Relaxed surfaces of SbPt5Te2 (I4/mmm)

Miller indices refer to the conventional cell with roughly a = 4.0 Å, c = 20.0 Å. A slab's termination, or an adsorbate's site, needn't be the most stable one. Unless it was free, the lattice is the bulk crystal's, which may come from another functional.

A (001) slab (10 Pt, 2 Sb and 4 Te atoms), relaxed in r2SCAN+D4:
16
Lattice="4.0273 0 0 0 4.0273 0 0 0 31.5677" pbc="T T F"
Te 0 0 7.169
Pt 2.014 0 8.87
Pt 0 2.014 8.87
Pt 0 0 10.892
Sb 2.014 2.014 10.938
Pt 2.014 0 12.948
Pt 0 2.014 12.948
Te 0 0 14.697
Te 2.014 2.014 16.871
Pt 2.014 0 18.62
Pt 0 2.014 18.62
Sb 0 0 20.629
Pt 2.014 2.014 20.676
Pt 2.014 0 22.697
Pt 0 2.014 22.697
Te 2.014 2.014 24.399
